Relaxed point defects in CdGeAs2 (I-42d)

Each is one defect in a periodic cell, named by the atoms that it adds and removes. Nearby atoms may have rearranged, and its site needn't be the most stable one. Unless it was free, the lattice is the bulk crystal's, which may come from another functional.

One As vacancy (As23Cd12Ge12, charge +3), relaxed in r2SCAN:
47
Lattice="2.9908 -8.9725 -5.649 2.9908 8.9725 -5.649 8.9725 -2.9908 5.649" pbc="T T T"
Cd 6.014 -3.078 -8.532
Cd 5.689 3.201 -8.224
Ge 9.181 -0.415 -8.114
As 4.353 -4.613 -7.075
As 4.518 1.226 -7.073
As 7.419 -1.462 -6.966
Ge 6.189 -5.588 -6.002
Cd 3.021 2.941 -5.697
Ge 5.969 5.949 -5.652
Cd 9.086 -3.084 -5.568
Ge 6.016 0.004 -5.591
Ge 12.004 0.003 -5.587
Cd 8.986 2.984 -5.631
As 4.68 4.43 -4.269
As 13.267 -4.56 -4.178
As 7.275 -4.519 -4.182
As 10.674 -1.486 -4.196
As 4.637 -1.447 -4.221
As 7.367 1.481 -4.226
Ge 5.948 -2.945 -2.853
Cd 2.947 0.043 -2.851
Ge 6.055 2.998 -2.869
Cd 8.993 -6.073 -2.844
Ge 11.945 -3.035 -2.828
Cd 9.001 -0.007 -2.783
As 10.39 -4.311 -1.456
As 4.476 1.716 -1.486
As 10.474 -10.234 -1.422
As 7.48 -7.688 -1.373
As 4.522 -4.315 -1.412
As 1.532 -1.636 -1.4
As 7.435 -1.642 -1.424
As 10.517 1.662 -1.414
As 7.53 4.319 -1.44
Cd 11.679 5.786 -0.207
Cd 5.995 0.086 -0.051
Cd 11.931 -5.837 0.003
Ge 8.92 -2.983 -0.038
Ge 8.997 2.961 -0.038
As 10.298 -1.511 1.342
As 4.284 -1.426 1.34
As 10.298 -7.374 1.384
As 7.617 -4.451 1.408
As 7.659 1.492 1.372
Ge 8.98 -0.036 2.724
Ge 8.958 -5.924 2.83
Cd 5.98 -2.918 2.794

One As vacancy (As23Cd12Ge12, charge -3), relaxed in r2SCAN:
47
Lattice="2.9908 -8.9725 -5.649 2.9908 8.9725 -5.649 8.9725 -2.9908 5.649" pbc="T T T"
Cd 6.101 2.618 -8.672
Cd 5.942 -2.843 -8.577
As 4.497 -4.585 -7.21
As 7.501 -1.392 -7.017
As 4.475 1.259 -7.025
Ge 5.666 -6.196 -5.696
Cd 8.96 -3.102 -5.616
Ge 5.965 -0.104 -5.641
Cd 3.017 3 -5.644
Cd 3.475 -8.269 -5.108
As 13.369 -4.294 -4.44
As 7.163 -4.616 -4.335
As 7.317 1.476 -4.314
As 4.597 -1.536 -4.194
As 10.651 -1.529 -4.235
As 4.668 4.511 -4.242
Ge 5.709 -8.772 -2.903
Ge 5.977 -3.082 -2.877
Cd 8.972 0.001 -2.865
Ge 5.989 2.956 -2.88
Cd 8.859 -6.008 -2.838
Ge 11.977 -3.054 -2.848
Cd 2.963 0.003 -2.744
As 4.478 -4.462 -1.521
As 7.513 4.308 -1.475
As 7.513 -7.792 -1.424
As 10.447 -4.372 -1.431
As 7.459 -1.706 -1.447
As 4.475 1.735 -1.422
As 10.482 1.681 -1.433
As 10.604 -10.316 -1.329
As 1.442 -1.537 -1.169
Cd 6.099 -6.029 -0.063
Cd 5.903 -0.035 -0.053
Ge 9.055 -8.961 0.049
Cd 11.948 -6.071 -0.009
Ge 3.035 -3.034 -0.04
Ge 8.983 -2.993 -0.024
Ge 9.001 3.019 -0.01
As 7.587 1.514 1.341
As 7.641 -4.45 1.421
As 10.288 -1.471 1.405
As 4.203 -1.447 1.409
As 10.369 -7.504 1.582
Cd 5.983 -2.861 2.838
Ge 8.913 0.06 2.783
Ge 9.023 -5.879 2.909

One As vacancy (As23Cd12Ge12, charge +1), relaxed in r2SCAN:
47
Lattice="2.9908 -8.9725 -5.649 2.9908 8.9725 -5.649 8.9725 -2.9908 5.649" pbc="T T T"
Cd 6.059 -3.04 -8.403
Cd 5.768 3.164 -8.309
As 7.494 -1.292 -7.069
As 4.494 1.285 -7.072
As 4.51 -4.707 -7.047
Cd 3.041 -2.975 -5.732
Cd 9.019 -3.024 -5.686
Ge 5.999 -0.016 -5.642
Cd 3.009 2.97 -5.634
Cd 9.018 2.958 -5.623
Ge 5.858 -6.146 -5.525
As 7.234 -4.488 -4.333
As 10.646 -1.481 -4.271
As 4.637 -1.48 -4.246
As 7.304 1.494 -4.226
As 4.681 4.466 -4.232
As 13.287 -4.562 -4.145
Ge 5.901 -8.88 -2.917
Cd 8.926 -5.929 -2.875
Ge 6.001 -2.978 -2.879
Ge 11.949 -2.999 -2.843
Cd 8.99 0.012 -2.835
Cd 3.043 0.065 -2.824
Ge 5.984 2.976 -2.799
As 7.463 -7.641 -1.465
As 10.495 -10.259 -1.409
As 4.55 -4.334 -1.422
As 10.454 -4.314 -1.441
As 7.488 -1.663 -1.439
As 1.572 -1.646 -1.407
As 10.51 1.654 -1.413
As 7.52 4.306 -1.426
As 4.476 1.682 -1.347
Cd 11.773 5.803 -0.138
Ge 8.973 -8.959 -0.028
Ge 3.031 -3.01 0.011
Ge 8.975 -2.98 -0.025
Cd 5.982 -0.028 -0.023
Ge 8.99 2.949 -0.003
As 10.293 -7.405 1.34
As 7.649 -4.457 1.414
As 4.291 -1.461 1.432
As 10.301 -1.499 1.411
As 7.624 1.497 1.408
Ge 8.986 -5.941 2.837
Cd 5.996 -2.951 2.818
Ge 8.997 0.021 2.797

One As vacancy (As23Cd12Ge12, charge -1), loosely relaxed in r2SCAN:
47
Lattice="2.9908 -8.9725 -5.649 2.9908 8.9725 -5.649 8.9725 -2.9908 5.649" pbc="T T T"
Ge 8.661 0.192 -8.583
Cd 6.051 -2.917 -8.447
Cd 5.808 3.117 -8.288
As 4.546 -4.626 -7.135
As 7.577 -1.377 -6.974
As 4.52 1.241 -7.034
Cd 3.048 -2.995 -5.738
Ge 11.932 0.003 -5.659
Ge 5.632 -6.269 -5.598
Cd 8.948 -3.156 -5.583
Ge 6.038 -0.097 -5.63
Cd 3.042 2.974 -5.62
As 7.127 -4.62 -4.322
As 10.62 -1.526 -4.25
As 7.323 1.497 -4.264
As 13.326 -4.461 -4.245
As 4.635 -1.505 -4.214
As 4.69 4.5 -4.225
Cd 8.896 -5.941 -2.881
Ge 6.001 -3.033 -2.874
Ge 11.959 -2.997 -2.845
Cd 8.976 0.011 -2.836
Cd 3.069 0.088 -2.812
Ge 5.992 2.968 -2.819
As 7.492 -7.74 -1.529
As 10.52 -10.221 -1.412
As 4.563 -4.346 -1.387
As 10.451 -4.324 -1.444
As 7.467 -1.671 -1.424
As 1.604 -1.644 -1.392
As 10.531 1.657 -1.424
As 7.536 4.32 -1.441
As 4.48 1.732 -1.347
Cd 6.112 -6.079 -0.039
Ge 3.07 -2.993 0.041
Ge 8.985 -2.973 -0.019
Cd 5.916 -0.037 -0.011
Ge 9.017 2.987 -0.034
As 7.621 1.53 1.348
As 10.311 -7.444 1.364
As 7.655 -4.461 1.417
As 10.293 -1.472 1.426
As 4.236 -1.414 1.504
Ge 9.017 -5.933 2.838
Cd 5.997 -2.916 2.819
Ge 8.984 0.112 2.783
Cd 8.97 -2.984 5.555

One As vacancy (As23Cd12Ge12, charge -2, atomic moments summing to 0.6 μB), relaxed in r2SCAN:
47
Lattice="2.9908 -8.9725 -5.649 2.9908 8.9725 -5.649 8.9725 -2.9908 5.649" pbc="T T T"
Cd 5.935 -2.801 -8.66
Ge 8.656 0.05 -8.559
Cd 5.87 2.927 -8.459
As 4.519 -4.562 -7.275
As 7.478 -1.459 -6.988
As 4.463 1.229 -7.045
Ge 5.684 -6.117 -5.75
Ge 11.983 -0.037 -5.661
Cd 8.983 -3.139 -5.594
Ge 5.974 -0.105 -5.643
Cd 3.007 2.982 -5.633
Cd 3.773 -8.165 -5.046
As 13.379 -4.244 -4.506
As 7.156 -4.624 -4.326
As 7.303 1.475 -4.299
As 4.588 -1.526 -4.202
As 10.614 -1.515 -4.23
As 4.666 4.5 -4.245
Cd 8.878 -6.025 -2.873
Ge 5.975 -3.06 -2.887
Ge 11.959 -3.059 -2.897
Ge 5.974 2.957 -2.862
Cd 8.943 0.001 -2.834
Cd 2.934 -0.028 -2.745
As 7.459 -7.81 -1.521
As 4.51 -4.406 -1.459
As 10.435 -4.367 -1.467
As 7.52 4.282 -1.458
As 7.434 -1.695 -1.425
As 4.447 1.71 -1.423
As 10.499 1.66 -1.441
As 10.678 -10.342 -1.242
As 1.441 -1.547 -1.144
Cd 6.094 -6.077 -0.068
Cd 11.996 -6.031 -0.086
Ge 3.039 -3.017 -0.006
Ge 8.976 -3.001 -0.033
Cd 5.871 -0.034 -0.015
Ge 9.029 2.999 -0.009
As 7.606 1.495 1.337
As 10.308 -7.448 1.415
As 7.646 -4.482 1.409
As 10.283 -1.497 1.41
As 4.25 -1.493 1.498
Ge 8.914 0.039 2.793
Ge 9.032 -5.889 2.908
Cd 6.076 -2.92 2.913

One As vacancy (As23Cd12Ge12, charge -4, atomic moments summing to 0.5 μB), relaxed in r2SCAN:
47
Lattice="2.9908 -8.9725 -5.649 2.9908 8.9725 -5.649 8.9725 -2.9908 5.649" pbc="T T T"
Cd 5.929 -2.867 -8.576
As 4.476 -4.582 -7.186
As 4.529 1.299 -7.105
As 7.483 -1.396 -7.036
Ge 5.953 -0.089 -5.664
Cd 3.044 2.987 -5.683
Ge 5.602 -6.144 -5.587
Cd 8.976 -3.078 -5.629
Cd 3.596 -8.321 -5.068
As 13.36 -4.308 -4.443
As 7.181 -4.565 -4.328
As 10.656 -1.519 -4.254
As 7.314 1.477 -4.324
As 4.586 -1.517 -4.19
As 4.668 4.502 -4.24
Cd 3.198 -6.247 -3.137
Ge 5.62 -8.811 -3.015
Ge 5.975 -3.06 -2.857
Ge 11.978 -3.042 -2.862
Cd 8.98 0.012 -2.867
Ge 5.978 2.938 -2.855
Cd 8.842 -6.014 -2.829
Cd 2.961 0.007 -2.7
As 7.447 -7.843 -1.515
As 4.475 -4.443 -1.501
As 7.518 4.295 -1.467
As 10.442 -4.359 -1.432
As 7.455 -1.676 -1.434
As 10.484 1.689 -1.43
As 4.428 1.772 -1.364
As 10.683 -10.387 -1.3
As 1.429 -1.492 -1.104
Cd 6.113 -6.058 -0.106
Ge 9.054 -8.979 -0.032
Cd 11.917 -6.072 0.017
Ge 3.046 -3.003 -0.005
Ge 8.972 -2.99 -0.021
Cd 5.852 -0.038 -0.03
Ge 8.988 2.993 0.009
As 7.635 -4.476 1.394
As 10.311 -1.479 1.393
As 7.576 1.487 1.367
As 10.296 -7.513 1.547
As 4.236 -1.489 1.491
Ge 8.925 0.027 2.794
Ge 9.048 -5.865 2.909
Cd 6.047 -2.897 2.87

One Cd vacancy (As24Cd11Ge12, charge -2), relaxed in r2SCAN:
47
Lattice="2.9908 -8.9725 -5.649 2.9908 8.9725 -5.649 8.9725 -2.9908 5.649" pbc="T T T"
Cd 5.908 -2.854 -8.63
As 4.524 -4.606 -7.136
As 7.464 -1.323 -7.092
As 4.484 1.329 -7.1
Ge 5.931 -5.989 -5.667
Cd 8.991 -2.991 -5.688
Ge 5.949 -0.011 -5.672
Cd 3.007 -3.023 -5.636
Cd 3.007 2.983 -5.642
As 4.549 -7.691 -4.547
As 13.382 -4.284 -4.497
As 7.292 -4.483 -4.265
As 7.291 1.494 -4.257
As 4.613 -1.471 -4.185
As 10.622 -1.482 -4.233
As 4.665 4.5 -4.226
Cd 3.076 -6.122 -2.999
Ge 5.939 -8.933 -2.912
Ge 11.991 -3.033 -2.898
Cd 8.964 -5.972 -2.83
Ge 5.971 -3.006 -2.834
Cd 8.945 -0.001 -2.82
Ge 5.979 2.983 -2.828
Cd 2.856 -0.077 -2.671
As 4.463 -4.37 -1.47
As 7.464 -7.659 -1.436
As 10.486 -4.321 -1.416
As 7.463 -1.683 -1.387
As 4.468 1.67 -1.411
As 10.464 1.651 -1.417
As 7.516 4.287 -1.417
As 10.698 -10.361 -1.141
As 1.313 -1.58 -1.121
Ge 8.992 -8.998 -0.04
Cd 6.007 -5.961 0.005
Ge 2.995 -2.988 -0.025
Ge 8.988 -3.004 0.016
Cd 5.941 -0.007 0.039
Ge 9.019 2.996 0.033
As 10.288 -7.49 1.433
As 10.304 -1.493 1.443
As 7.651 1.491 1.423
As 7.661 -4.486 1.463
As 4.35 -1.554 1.492
Ge 9.036 -5.961 2.896
Ge 8.936 -0.018 2.873
Cd 6.137 -2.907 2.998

One Ge vacancy (As24Cd12Ge11, charge -4), relaxed in r2SCAN:
47
Lattice="2.9908 -8.9725 -5.649 2.9908 8.9725 -5.649 8.9725 -2.9908 5.649" pbc="T T T"
Cd 6.012 -0.023 -11.202
Ge 8.985 -0.14 -8.456
Cd 6.122 -2.823 -8.306
Cd 5.825 2.844 -8.278
As 4.496 -4.621 -7.05
As 7.374 -0.995 -6.902
As 4.558 1.062 -6.83
Cd 8.792 -2.883 -5.802
Cd 3.099 2.956 -5.782
Ge 5.963 -6.029 -5.662
Ge 11.935 0.003 -5.657
Ge 5.999 5.933 -5.655
Cd 3.067 -2.904 -5.486
Cd 8.903 2.827 -5.47
As 4.936 -1.426 -4.421
As 6.992 1.379 -4.432
As 7.275 -4.498 -4.254
As 10.548 -1.485 -4.297
As 4.626 4.527 -4.185
As 4.68 -7.478 -4.147
As 13.251 -4.452 -4.13
Cd 3.142 -0.132 -3.009
Cd 8.834 0.154 -3.026
Ge 5.834 -3.03 -2.88
Ge 6.083 2.985 -2.894
Cd 8.976 -5.954 -2.835
Ge 11.952 -2.815 -2.766
Ge 11.978 2.984 -2.806
Cd 8.974 5.966 -2.817
As 7.49 -1.714 -1.537
As 4.483 1.687 -1.492
As 10.494 -10.307 -1.388
As 7.479 -7.646 -1.442
As 4.493 -4.431 -1.352
As 10.496 -4.313 -1.414
As 1.542 -1.64 -1.417
As 10.435 1.658 -1.425
As 7.447 4.361 -1.347
Ge 8.96 -2.988 -0.051
Cd 6.04 0.008 -0.141
Ge 9 3.043 0.013
As 4.398 -1.498 1.322
As 10.315 -7.5 1.436
As 7.657 -4.512 1.399
As 10.327 -1.502 1.381
As 7.664 1.492 1.396
Ge 9.014 -0.014 2.819

One Ge vacancy (As24Cd12Ge11, charge -3, atomic moments summing to 0.6 μB), relaxed in r2SCAN:
47
Lattice="2.9908 -8.9725 -5.649 2.9908 8.9725 -5.649 8.9725 -2.9908 5.649" pbc="T T T"
Cd 6.013 -0.013 -11.234
Ge 8.962 -0.107 -8.464
Cd 6.078 -2.864 -8.339
Cd 5.866 2.875 -8.316
As 4.482 -4.621 -7.043
As 7.32 -1.024 -6.934
As 4.615 1.078 -6.866
Ge 5.971 -6.02 -5.674
Cd 8.808 -2.888 -5.729
Cd 3.086 2.957 -5.698
Ge 5.997 5.943 -5.663
Cd 3.061 -2.911 -5.47
Cd 8.904 2.825 -5.466
As 4.93 -1.421 -4.427
As 6.985 1.396 -4.419
As 10.569 -1.462 -4.267
As 4.674 -7.467 -4.176
As 7.264 -4.491 -4.244
As 13.264 -4.47 -4.174
As 4.649 4.523 -4.184
Cd 3.147 -0.142 -3
Cd 8.825 0.165 -3.008
Ge 5.838 -3.014 -2.868
Ge 6.08 2.986 -2.87
Cd 8.977 -5.959 -2.834
Ge 11.981 -2.879 -2.778
Ge 11.974 2.986 -2.803
As 7.491 -1.712 -1.53
As 4.483 1.681 -1.486
As 10.495 -10.301 -1.408
As 7.471 -7.642 -1.436
As 10.498 -4.323 -1.411
As 1.54 -1.641 -1.422
As 10.444 1.644 -1.422
As 7.454 4.383 -1.36
As 4.503 -4.419 -1.345
Ge 8.962 -2.991 -0.051
Cd 6.029 0.001 -0.128
Ge 8.955 -8.972 -0.015
Ge 8.985 3.027 0.003
As 4.373 -1.492 1.338
As 10.307 -7.497 1.438
As 7.658 -4.516 1.393
As 10.326 -1.526 1.395
As 7.657 1.488 1.395
Cd 5.992 -2.995 2.809
Ge 9.017 -0.006 2.812

One interstitial As atom (As25Cd12Ge12, charge +1), loosely relaxed in r2SCAN:
49
Lattice="2.9908 -8.9725 -5.649 2.9908 8.9725 -5.649 8.9725 -2.9908 5.649" pbc="T T T"
Cd 6.164 -3.023 -8.451
Cd 5.743 3.331 -8.329
As 7.491 -1.246 -7.085
As 4.588 -4.581 -7.034
As 4.489 1.352 -7.05
Ge 6.161 -5.894 -5.729
Cd 3.045 -2.931 -5.655
Cd 8.977 -2.919 -5.689
Ge 6.003 0.048 -5.658
As 5.253 -8.05 -5.022
As 2.933 -7.467 -4.636
As 10.657 -1.455 -4.261
As 7.413 1.525 -4.315
As 4.733 4.477 -4.304
As 7.387 -4.427 -4.222
As 4.685 -1.435 -4.224
As 12.932 -4.885 -3.888
Ge 6.05 -8.977 -2.865
Ge 6.032 -2.947 -2.865
Ge 6.134 3.038 -2.923
Cd 9.079 -5.912 -2.849
Ge 11.924 -2.944 -2.798
Cd 8.997 0.022 -2.838
Cd 3.074 0.132 -2.807
Cd 9.174 6.002 -2.526
As 7.535 -7.591 -1.494
As 4.666 1.773 -1.481
As 4.581 -4.294 -1.431
As 10.46 -4.25 -1.352
As 1.585 -1.631 -1.416
As 7.495 -1.628 -1.427
As 10.452 1.683 -1.388
As 7.504 4.327 -1.364
As 10.704 -10.146 -1.149
Ge 8.94 -8.862 0.023
Cd 6.101 -5.943 -0.022
Ge 3.106 -2.982 0.028
Ge 8.96 -2.931 0.024
Cd 5.882 -0.101 -0.033
Cd 11.956 0.024 0.004
Ge 8.808 2.824 0.025
Cd 11.608 5.018 0.126
As 10.189 -7.271 1.382
As 10.325 -1.459 1.429
As 7.521 1.325 1.441
As 7.622 -4.373 1.47
As 4.447 -1.598 1.571
Ge 9.085 0.07 2.836
Ge 8.923 -5.889 2.851

One interstitial As atom (As25Cd12Ge12, charge +3), loosely relaxed in r2SCAN:
49
Lattice="2.9908 -8.9725 -5.649 2.9908 8.9725 -5.649 8.9725 -2.9908 5.649" pbc="T T T"
Cd 6.306 -2.651 -8.247
As 4.682 1.176 -7.221
As 4.447 -4.665 -7.134
As 7.747 -1.17 -6.851
Ge 5.961 -5.98 -5.668
Cd 2.996 -2.961 -5.648
Ge 6.036 0 -5.577
Ge 11.928 -0.014 -5.644
Cd 9.042 -3.058 -5.458
As 4.595 4.373 -4.385
As 13.242 -4.58 -4.32
As 4.603 -7.428 -4.241
As 7.236 -4.486 -4.216
As 4.652 -1.489 -4.247
As 7.294 1.564 -4.179
As 10.7 -1.515 -4.143
Ge 6.019 -8.861 -2.858
Cd 3.001 -5.859 -2.866
Cd 3.019 0.025 -2.864
Cd 8.943 -5.947 -2.835
Ge 11.966 -3.086 -2.778
Ge 5.928 -2.987 -2.815
Cd 8.976 -0.002 -2.763
Ge 5.895 2.935 -2.748
As 1.464 -1.607 -1.497
As 7.381 4.378 -1.47
As 10.384 -10.366 -1.365
As 7.503 -7.604 -1.398
As 4.45 -4.299 -1.359
As 10.438 -4.342 -1.39
As 7.454 -1.685 -1.431
As 4.444 1.621 -1.354
As 10.53 1.688 -1.367
Cd 12.029 -0.437 -0.207
Ge 2.92 -2.894 -0.085
Ge 8.812 2.968 -0.125
Cd 5.973 -5.975 0
Ge 8.921 -3.014 -0.029
Cd 5.964 -0.083 0.003
Cd 0.026 -0.006 0.001
As 10.284 -7.468 1.364
As 7.604 -4.476 1.413
As 4.227 -1.49 1.412
As 10.223 -1.523 1.43
As 7.561 1.488 1.4
As 10.988 1.643 1.446
Ge 8.983 -5.96 2.756
Cd 5.928 -2.966 2.764
Ge 8.835 -0.057 2.84

One interstitial As atom (As25Cd12Ge12, charge -1), relaxed in r2SCAN:
49
Lattice="2.9908 -8.9725 -5.649 2.9908 8.9725 -5.649 8.9725 -2.9908 5.649" pbc="T T T"
Cd 6.114 -0.283 -10.986
Cd 6.057 -3.097 -8.433
Cd 6.01 2.943 -8.418
As 7.503 -1.328 -7.066
As 4.544 -4.705 -6.987
As 4.468 1.341 -6.992
Cd 3.072 -2.97 -5.717
Ge 6.019 -6.018 -5.6
Cd 9.017 -2.965 -5.634
Ge 12.03 -0.058 -5.564
Ge 6.02 0.015 -5.648
Cd 9.01 3.035 -5.542
As 4.699 4.519 -4.33
As 7.424 -4.575 -4.247
As 4.745 -1.536 -4.246
As 10.653 -1.485 -4.15
As 7.319 1.528 -4.205
As 4.734 -7.52 -4.143
As 13.224 -4.649 -4.11
As 10.088 -8.149 -3.529
Cd 3.002 -0.011 -2.997
Ge 6.064 -3.097 -2.881
Ge 6.011 3.092 -2.867
Ge 6.093 -8.995 -2.779
Ge 12.009 -2.999 -2.808
Cd 9.046 0.113 -2.785
Cd 9.008 -5.956 -2.653
As 4.354 1.811 -1.614
As 10.639 1.894 -1.585
As 7.511 4.572 -1.621
As 7.491 -1.689 -1.526
As 4.55 -4.352 -1.418
As 10.516 -4.263 -1.367
As 1.625 -1.605 -1.43
As 7.482 -7.685 -1.245
As 10.599 -10.545 -1.02
Cd 5.763 0.056 -0.414
Ge 9.01 3.212 -0.29
Ge 3.082 -2.97 -0.038
Ge 9 -2.895 -0.039
Cd 11.879 0.129 -0.038
As 8.225 1.026 0.047
As 4.416 -1.422 1.321
As 10.451 -7.49 1.376
As 7.762 -4.415 1.384
As 10.296 -1.421 1.419
Ge 9.187 -5.895 2.695
Cd 6.197 -2.758 2.743
Ge 8.971 -0.207 3.151

One interstitial As atom (As25Cd12Ge12, charge -3), loosely relaxed in r2SCAN:
49
Lattice="2.9908 -8.9725 -5.649 2.9908 8.9725 -5.649 8.9725 -2.9908 5.649" pbc="T T T"
Ge 9.085 -0.174 -8.447
Cd 5.887 2.908 -8.355
Cd 6.337 -3.08 -8.286
As 4.603 -4.735 -7.043
As 7.813 -1.478 -6.869
As 4.181 1.855 -6.613
Ge 5.993 0.056 -5.98
Cd 3.13 -2.907 -5.809
Cd 9.115 -3.365 -5.673
Ge 11.989 -0.079 -5.661
Ge 5.959 -6.12 -5.557
Cd 8.865 2.897 -5.576
Cd 2.92 8.663 -5.491
As 4.786 -1.465 -4.372
As 4.581 4.396 -4.411
As 10.727 -1.674 -4.339
As 7.269 -4.548 -4.172
As 7.221 1.373 -4.223
As 4.619 -7.642 -4.108
As 13.338 -4.319 -3.484
Cd 9.027 -0.191 -3.082
Cd 3.174 0.094 -2.996
Ge 6.089 3.054 -2.865
Ge 5.933 -2.979 -2.846
Cd 9.023 5.858 -2.767
Cd 8.904 -5.899 -2.587
Ge 12.011 -2.595 -2.485
As 10.127 2.145 -2.221
As 1.619 -1.579 -1.577
As 7.466 -1.61 -1.485
As 4.486 -4.344 -1.406
As 4.551 1.704 -1.401
As 10.521 -10.441 -1.3
As 7.459 -7.713 -1.341
As 10.478 -4.138 -1.342
As 7.729 4.078 -1.279
Cd 10.889 0.066 -0.631
As 11.112 2.647 -0.089
Ge 2.979 -2.98 -0.05
Ge 8.883 -2.926 -0.005
Cd 6.066 0.082 0.003
Ge 8.969 3.225 0.725
As 10.522 -7.545 1.183
As 7.689 -4.529 1.295
As 4.449 -1.561 1.363
As 10.219 -1.44 1.404
As 7.57 1.5 1.72
Ge 9.225 -6.003 2.512
Ge 8.968 -0.077 2.962

One interstitial As atom (As25Cd12Ge12, charge +2, atomic moments summing to 0.6 μB), loosely relaxed in r2SCAN:
49
Lattice="2.9908 -8.9725 -5.649 2.9908 8.9725 -5.649 8.9725 -2.9908 5.649" pbc="T T T"
Cd 6.229 -3.031 -8.432
Cd 5.736 3.305 -8.274
As 4.564 -4.547 -7.075
As 7.498 -1.248 -7.035
As 4.49 1.358 -7.005
Ge 6.099 -5.866 -5.749
Cd 3.057 -2.885 -5.674
Cd 8.989 -2.945 -5.65
Ge 6.007 0.052 -5.618
Cd 2.979 3.034 -5.615
As 5.115 -7.998 -4.971
As 2.744 -7.522 -4.691
As 10.656 -1.444 -4.254
As 7.409 1.529 -4.273
As 4.76 4.476 -4.304
As 7.353 -4.444 -4.227
As 4.68 -1.429 -4.203
As 12.941 -4.881 -3.828
Cd 9.071 -5.903 -2.859
Ge 6.034 -2.944 -2.861
Ge 6.116 3.032 -2.887
Ge 6.01 -8.975 -2.843
Ge 11.931 -2.904 -2.783
Cd 8.995 0.018 -2.814
Cd 3.054 0.137 -2.809
Cd 9.141 5.995 -2.633
As 7.516 -7.575 -1.512
As 4.615 1.774 -1.463
As 4.616 -4.323 -1.433
As 10.453 -4.233 -1.373
As 1.641 -1.694 -1.445
As 7.484 -1.624 -1.412
As 10.487 1.69 -1.401
As 7.51 4.359 -1.383
As 10.655 -10.147 -1.234
Ge 8.916 -8.875 -0.023
Cd 6.108 -5.96 0.012
Ge 3.149 -3.006 0.015
Ge 8.958 -2.93 0.02
Cd 5.895 -0.05 -0.032
Ge 8.86 2.888 -0.016
Cd 11.791 4.845 0.244
As 10.24 -7.319 1.319
As 10.321 -1.459 1.421
As 7.56 1.394 1.408
As 7.673 -4.412 1.47
As 4.429 -1.548 1.546
Ge 8.982 -5.941 2.825
Ge 9.082 0.091 2.795

One interstitial As atom (As25Cd12Ge12, charge -4, atomic moments summing to 0.6 μB), loosely relaxed in r2SCAN:
49
Lattice="2.9908 -8.9725 -5.649 2.9908 8.9725 -5.649 8.9725 -2.9908 5.649" pbc="T T T"
Cd 5.895 -0.357 -11.037
As 4.664 -1.229 -8.592
Ge 9.068 -0.2 -8.459
Cd 5.903 2.904 -8.353
Cd 6.474 -3.313 -8.34
As 4.575 -4.787 -7.079
As 7.88 -1.617 -6.906
As 4.209 1.824 -6.602
Ge 5.858 -0.194 -6.223
Cd 9.393 -3.494 -5.702
Ge 12.015 -0.079 -5.655
Ge 5.978 -6.142 -5.611
Cd 8.937 2.947 -5.483
As 4.663 4.389 -4.602
Ge 11.635 -5.241 -4.469
As 7.133 1.311 -4.47
As 4.735 -1.532 -4.393
As 7.355 -4.575 -4.269
As 10.671 -1.578 -4.301
As 4.633 -7.649 -4.131
Cd 8.907 -0.067 -3.103
Ge 6.005 2.966 -3.098
Cd 3.125 0.06 -3.046
Ge 6.009 -3.011 -2.926
Cd 8.877 5.8 -2.74
Cd 8.863 -6.027 -2.622
Ge 11.966 -2.56 -2.494
As 10.058 2.185 -2.071
As 1.65 -1.592 -1.562
As 7.673 3.762 -1.569
As 4.581 -4.364 -1.456
As 7.476 -1.618 -1.503
As 4.528 1.671 -1.503
As 10.42 -4.154 -1.404
As 10.483 -10.544 -1.263
As 7.418 -7.751 -1.297
Cd 11.175 0.462 -0.32
Cd 12.06 -5.919 -0.234
Ge 3.099 -2.951 -0.12
Ge 8.911 -2.92 -0.017
Cd 6.125 0.161 -0.035
As 10.704 3.164 0.098
As 10.504 -7.533 1.213
As 4.501 -1.506 1.329
As 7.743 -4.472 1.393
As 10.257 -1.393 1.359
As 7.63 1.473 1.721
Ge 9.202 -6.036 2.633
Ge 8.912 -0.152 2.961

One interstitial Cd atom (As24Cd13Ge12, charge +2), relaxed in r2SCAN:
49
Lattice="2.9908 -8.9725 -5.649 2.9908 8.9725 -5.649 8.9725 -2.9908 5.649" pbc="T T T"
Cd 5.998 -0.021 -11.248
Cd 5.974 -3.005 -8.488
Cd 5.963 3.018 -8.457
As 4.439 -4.608 -7.063
As 7.466 -1.333 -7.107
As 4.501 1.303 -7.075
Ge 5.855 -5.958 -5.655
Cd 8.987 -2.902 -5.674
Ge 5.991 -0.022 -5.689
Cd 3.028 2.953 -5.662
Cd 2.97 -2.982 -5.597
Ge 11.963 0.003 -5.627
Cd 8.975 -5.979 -5.49
As 7.322 1.467 -4.295
As 4.637 4.507 -4.275
As 4.622 -7.468 -4.203
As 13.294 -4.485 -4.218
As 7.216 -4.432 -4.222
As 4.688 -1.502 -4.247
As 10.648 -1.498 -4.225
Ge 5.977 2.977 -2.976
Cd 2.912 -0.13 -2.914
Cd 8.986 0.019 -2.857
Ge 5.972 -8.96 -2.835
Ge 11.962 -2.997 -2.827
Ge 5.953 -2.919 -2.74
Cd 8.978 -5.968 -2.622
As 4.396 1.674 -1.503
As 7.569 4.292 -1.513
As 7.46 -7.677 -1.38
As 4.489 -4.314 -1.396
As 10.492 -4.278 -1.357
As 1.47 -1.673 -1.391
As 7.529 -1.646 -1.411
As 10.526 1.613 -1.441
As 10.476 -10.311 -1.339
Cd 5.998 -5.967 0.001
Ge 2.983 -2.993 -0.027
Ge 8.966 -2.984 0.032
Cd 5.98 -0.077 -0.003
Ge 9.104 2.949 -0.03
As 10.288 -7.468 1.427
As 7.636 -4.485 1.428
As 4.273 -1.481 1.401
As 10.308 -1.478 1.419
As 7.743 1.45 1.433
Cd 6.053 -2.845 2.735
Ge 8.976 -5.98 2.821
Ge 9 -0.076 2.909
